Relaxed surfaces of AsP3B4 (I-42m)

Miller indices refer to the conventional cell with roughly a = 4.6 Å, c = 9.2 Å. A slab's termination, or an adsorbate's site, needn't be the most stable one. Unless it was free, the lattice is the bulk crystal's, which may come from another functional.

A (110) slab (4 As, 16 B and 12 P atoms), relaxed in r2SCAN with the first 16 atoms held:
32
Lattice="5.6286 0 0 -1.8741 5.3075 0 0 0 25.3159" pbc="T T F"
P 2.814 0 10.249
B 2.838 1.974 10.191
P -0.937 2.654 10.249
B -0.913 4.628 10.308
P 0 0 11.875
B -0.056 1.959 11.875
As 1.877 2.654 11.875
B 1.889 4.708 11.875
B -0.913 4.628 13.441
P 2.814 0 13.5
P -0.937 2.654 13.5
B 2.838 1.974 13.559
As 0 0 15.125
B 0.012 2.055 15.125
P 1.877 2.654 15.125
B 1.821 4.612 15.125
P -0.889 2.608 6.892
P 0.999 5.278 6.892
B -0.69 4.47 7.306
B 3.019 1.846 7.366
As 5.606 0.016 8.617
B 0.008 2.048 8.625
P 1.846 2.676 8.607
B 1.826 4.618 8.625
B 2.832 1.979 16.712
P 2.789 0.014 16.751
P 4.67 2.674 16.751
B -0.91 4.626 16.825
B 0.173 1.819 18.01
B 2.097 4.539 18.01
P -1.848 5.289 18.496
As 1.946 2.605 18.596

A (102) slab (7 As, 28 B and 21 P atoms), relaxed in r2SCAN:
56
Lattice="4.5971 0 0 0 12.9997 0 0 0 23.7284" pbc="T T F"
As 2.344 1.627 6.759
P 2.325 8.151 6.843
P 2.319 4.865 6.879
P 2.292 11.346 6.902
B 1.324 3.292 7.341
B 1.431 6.516 7.292
B 1.356 9.722 7.364
B 1.356 12.958 7.355
P 4.535 0.001 8.61
B 3.433 1.607 8.635
P 4.525 3.233 8.619
B 3.381 4.819 8.612
As 4.529 6.506 8.588
B 3.353 8.182 8.594
P 4.522 9.746 8.616
B 3.458 11.379 8.56
B 1.066 0.044 10.246
P 2.252 1.617 10.223
B 1.152 3.251 10.199
P 2.256 4.871 10.227
P 2.252 8.121 10.23
As 2.265 11.375 10.24
B 1.149 6.488 10.287
B 1.073 9.702 10.257
B 3.441 8.129 11.806
B 3.357 1.571 11.87
As 4.549 3.246 11.864
B 3.357 4.92 11.858
P 4.547 6.496 11.855
P 4.548 9.746 11.864
B 3.441 11.362 11.923
P 4.547 12.995 11.874
B 1.149 0.004 13.441
P 2.256 1.62 13.501
B 1.152 3.24 13.529
P 2.252 4.874 13.506
B 1.066 6.448 13.482
As 2.265 8.117 13.489
B 1.073 9.79 13.472
P 2.252 11.37 13.498
B 3.381 1.672 15.116
P 4.525 3.258 15.109
B 3.433 4.885 15.093
P 4.535 6.49 15.118
P 4.522 9.745 15.112
B 3.353 11.309 15.134
As 4.529 12.985 15.14
B 3.458 8.112 15.168
B 1.324 3.2 16.388
B 1.356 6.534 16.374
B 1.356 9.769 16.364
B 1.431 12.975 16.436
P 2.319 1.627 16.85
P 2.292 8.146 16.827
P 2.325 11.34 16.885
As 2.344 4.865 16.969

A (001) slab (6 As, 24 B and 18 P atoms), relaxed in r2SCAN with the first 16 atoms held:
48
Lattice="6.5012 0 0 0 6.5012 0 0 0 26.4884" pbc="T T F"
P 0 0 11.535
As 3.251 0 11.535
As 0 3.251 11.535
P 3.251 3.251 11.535
B 1.567 0 12.712
B 4.935 0 12.712
B 1.684 3.251 12.712
B 4.817 3.251 12.712
P 1.625 1.625 13.833
P 4.876 1.625 13.833
P 1.625 4.876 13.833
P 4.876 4.876 13.833
B 3.251 1.567 14.953
B 0 1.684 14.953
B 0 4.817 14.953
B 3.251 4.935 14.953
As 0 0.432 6.896
As 3.251 2.819 6.896
P 3.251 0.45 7.101
P 0 2.801 7.101
B 1.659 0.076 8.126
B 4.843 0.076 8.126
B 1.592 3.175 8.126
B 4.909 3.175 8.126
P 1.625 4.876 9.152
P 4.876 4.876 9.152
P 1.625 1.625 9.331
P 4.876 1.625 9.331
B 3.251 4.824 10.311
B 0 4.928 10.311
B 0 1.571 10.407
B 3.251 1.68 10.407
P 3.251 0 16.099
P 0 3.251 16.099
As 0 0 16.163
As 3.251 3.251 16.163
B 1.752 0 17.327
B 4.75 0 17.327
B 1.499 3.251 17.327
B 5.002 3.251 17.327
P 1.625 1.625 18.478
P 4.876 1.625 18.478
P 1.625 4.876 18.478
P 4.876 4.876 18.478
B 0 0.839 19.23
B 3.251 2.412 19.23
B 3.251 4.09 19.23
B 0 5.662 19.23

A (211) slab (6 As, 24 B and 18 P atoms), relaxed in r2SCAN with the first 18 atoms held:
48
Lattice="5.6286 0 0 -0.0032 8.5993 0 0 0 25.6427" pbc="T T F"
B 3.76 7.925 10.678
P 4.688 4.299 10.953
B 2.835 4.906 11.264
As 3.751 1.228 11.454
B 1.818 1.872 11.717
P 2.811 6.756 11.956
B 0.958 7.408 12.158
P 1.874 3.685 12.457
B 0.008 4.24 12.684
P 0.937 0.614 12.959
B 4.712 1.221 13.27
As 5.625 6.142 13.46
B 3.692 6.785 13.723
P 4.688 3.071 13.962
B 2.835 3.722 14.165
P 3.751 -0.001 14.464
B 1.886 0.554 14.69
P 2.811 5.527 14.965
P 0.747 2.706 6.996
As 0.136 0.357 7.236
B 4.85 3.621 7.61
P 4.772 5.543 7.81
B 3.973 0.636 8.022
P 3.628 2.446 8.424
B 3.082 6.109 8.445
B 1.796 2.968 8.677
P 2.83 7.966 8.901
B 0.961 0.011 9.201
As 1.836 4.886 9.399
B 5.565 5.565 9.698
P 0.923 1.825 9.978
B 4.713 2.491 10.165
P 0.002 7.379 10.411
B 0.953 6.122 15.307
As 1.923 2.443 15.466
B 5.593 3.102 15.68
P 0.913 7.971 15.976
B 4.709 0.027 16.212
P 5.549 4.917 16.491
B 3.682 5.516 16.717
P 4.738 1.852 16.946
B 2.947 2.451 17.31
B 2.034 8.312 17.492
As 3.812 7.377 17.693
B 0.929 4.077 17.884
P 2.777 4.28 17.973
B 0.497 2.421 18.127
P 1.933 1.288 18.572

A (116) slab (8 As, 32 B and 24 P atoms), relaxed in r2SCAN with the first 27 atoms held:
64
Lattice="6.5012 0 0 0 10.7803 0 0 0 23.976" pbc="T T F"
B 1.684 3.416 10.032
B 4.817 3.416 10.032
B 0 8.777 10.108
B 3.251 8.883 10.058
As 0 3.917 11.097
P 3.251 3.917 11.097
P 1.625 9.307 11.097
P 4.876 9.307 11.097
B 1.567 0.475 11.418
B 4.935 0.475 11.418
B 0 5.942 11.444
B 3.251 5.836 11.494
P 0 0.977 12.482
As 3.251 0.977 12.482
P 1.625 6.367 12.482
P 4.876 6.367 12.482
B 3.251 3.002 12.829
B 1.684 8.315 12.803
B 4.817 8.315 12.803
B 0 2.896 12.879
P 1.625 3.426 13.868
P 4.876 3.426 13.868
As 0 8.817 13.868
P 3.251 8.817 13.868
B 0 0.061 14.215
B 1.567 5.374 14.189
B 4.935 5.374 14.189
As 3.66 1.955 6.777
P 6.11 2.011 6.877
P 2.086 7.345 6.901
P 4.422 7.343 6.897
B 3.301 3.728 7.584
B 6.437 3.686 7.61
B 1.745 9.045 7.569
B 4.76 9.04 7.568
As 0 9.78 8.232
P 1.624 4.385 8.269
P 4.87 4.511 8.309
P 3.254 9.898 8.307
B 6.471 1.062 8.625
B 1.613 6.35 8.605
B 4.884 6.415 8.648
B 3.281 1.009 8.689
P 1.622 1.484 9.658
P 4.88 1.47 9.723
P 0.007 6.872 9.655
As 3.237 6.856 9.755
B 3.245 10.741 14.297
P 4.884 0.512 15.257
P 1.626 0.568 15.277
P 6.485 5.835 15.26
As 3.242 5.941 15.306
B 4.866 2.42 15.589
B 1.681 2.525 15.621
B 3.254 7.998 15.649
B 6.486 7.733 15.688
B 5.753 4.604 16.548
B 0.862 10.102 16.526
B 5.641 10.086 16.532
B 4.03 4.599 16.583
P 1.58 8.387 16.647
P 3.306 2.889 16.67
P 4.911 8.38 16.67
As 0.019 2.817 16.851

A (103) slab (8 As, 32 B and 24 P atoms), relaxed in r2SCAN:
64
Lattice="4.5971 0 0 0 16.5728 0 0 0 24.077" pbc="T T F"
P 4.248 2.317 7.037
P 4.503 5.686 7.469
P 2.493 13.808 7.502
B 3.571 3.98 7.658
As 4.407 9.043 7.912
B 1.858 12 7.997
As 2.424 0.732 8.122
B 1.563 15.374 8.126
B 3.541 7.226 8.193
B 0.99 2.218 8.517
B 3.127 10.802 8.51
P 2.111 3.814 8.847
P 0.069 12.022 8.874
B 1.061 5.436 9.102
B 3.689 13.706 9.101
P 2.125 7.038 9.45
P 0.124 15.312 9.461
B 3.539 0.283 9.839
B 1.014 8.637 9.757
P 4.574 1.895 10.149
P 2.221 10.197 10.132
B 3.342 3.441 10.42
B 1.101 11.732 10.529
As 4.49 5.113 10.756
As 2.391 13.375 10.755
B 3.274 6.753 11.09
B 1.201 15.012 11.096
P 4.484 8.29 11.365
P 2.351 16.57 11.394
B 1.201 1.594 11.647
B 3.398 9.89 11.677
P 2.245 3.185 12.007
P 4.544 11.469 12.07
B 1.1 4.764 12.4
B 3.5 13.059 12.43
P 2.185 6.363 12.712
P 0.052 14.656 12.683
B 0.975 7.901 12.987
B 3.499 16.214 12.981
As 0.092 1.279 13.322
As 2.191 9.54 13.321
B 3.4 2.922 13.548
B 1.044 11.212 13.657
P 4.52 4.456 13.945
P 2.275 12.759 13.928
B 1.24 14.37 14.238
B 3.312 6.016 14.32
P 4.423 7.615 14.627
P 2.422 15.914 14.616
B 1.39 0.947 14.976
B 3.359 9.217 14.975
P 2.368 2.632 15.203
P 4.41 10.84 15.23
B 0.829 3.852 15.567
B 3.288 12.435 15.56
B 1.243 7.427 15.884
As 0.125 13.922 15.955
B 3.861 15.853 15.951
B 4.157 2.654 16.08
As 2.108 5.611 16.165
B 1.273 10.674 16.419
P 0.194 0.846 16.575
P 2.205 8.968 16.608
P 1.949 12.336 17.04

A (114) slab (6 As, 24 B and 18 P atoms), relaxed in r2SCAN with the first 16 atoms held:
48
Lattice="6.5012 0 0 3.2506 7.9612 0 0 0 24.21" pbc="T T F"
As 3.251 2.652 10.703
P 6.501 2.652 10.703
B 3.251 4.707 10.692
B 6.501 4.611 10.76
P 4.876 5.306 11.641
P 8.127 5.306 11.641
B 4.935 7.28 11.618
B 8.068 7.28 11.618
B 3.251 1.956 12.636
B 6.501 2.052 12.569
As 3.251 7.959 12.579
P 6.501 7.959 12.579
P 1.625 2.651 13.518
P 4.876 2.651 13.518
B 4.817 4.625 13.495
B 8.185 4.625 13.495
As 3.251 7.882 6.783
P 6.501 7.944 6.846
B 3.251 1.759 7.333
B 6.501 1.815 7.306
P 1.632 2.659 7.854
P 4.87 2.659 7.854
B 4.816 4.524 8.1
B 8.187 4.524 8.1
As 6.501 5.342 8.735
P 3.251 5.319 8.783
B 3.251 7.283 8.823
B 6.501 7.408 8.771
P 4.871 7.941 9.749
P 8.131 7.941 9.749
B 1.569 1.933 9.785
B 4.932 1.933 9.785
As 6.501 5.266 14.447
B 6.501 7.349 14.419
P 3.251 5.312 14.476
B 3.251 7.282 14.54
P 1.635 0.05 15.38
P 4.866 0.05 15.38
B 1.632 2.016 15.394
B 4.87 2.016 15.394
P 6.501 2.633 16.2
B 3.251 4.735 16.353
As 3.251 2.644 16.546
B 6.501 4.468 16.64
B 5.642 7.017 16.83
B 7.36 7.017 16.83
P 4.899 5.369 17.251
P 8.103 5.369 17.251

A (101) slab (6 As, 24 B and 18 P atoms), relaxed in r2SCAN with the first 20 atoms held:
48
Lattice="5.6286 0 0 -1.8741 8.3926 0 0 0 26.7526" pbc="T T F"
B 0.056 1.279 11.051
B 1.933 5.476 11.051
As 3.751 0.84 11.59
As 0 5.036 11.59
B 2.79 2.574 12.128
B -0.961 6.77 12.128
P 0.937 2.099 12.618
P 2.814 6.295 12.618
B -0.012 3.737 13.181
B 1.866 7.933 13.181
P 3.751 3.358 13.646
P 0 7.554 13.646
B 0.913 0.805 14.11
B 2.79 5.001 14.11
P 4.688 0.421 14.673
P 0.937 4.617 14.673
B 3.807 2.119 15.163
B 0.056 6.316 15.163
As 1.874 1.68 15.701
As 3.751 5.876 15.701
As 3.736 8.294 7.253
B 0.077 8.171 7.695
B 0.502 6.605 8.216
B 4.792 1.409 8.265
P -0.997 5.487 8.427
P 2.884 1.259 8.466
B 3.671 7.107 9.048
B 1.932 2.73 9.233
P 0.049 2.563 9.483
P 1.863 6.694 9.533
B -0.922 4.214 9.952
B 0.875 8.311 10.061
P 2.857 3.798 10.524
P -0.99 7.976 10.555
B 2.794 7.603 16.22
B 0.908 3.436 16.27
P 4.67 2.962 16.749
P 0.948 7.122 16.696
B 1.939 0.362 17.258
B 3.692 4.572 17.354
P 0.108 0.028 17.756
P 1.823 4.252 17.786
B 4.52 1.458 17.952
B 0.864 5.895 18.23
P 2.981 0.922 18.872
P -0.977 5.442 18.858
B 3.534 6.972 18.922
As 1.734 7.125 19.765
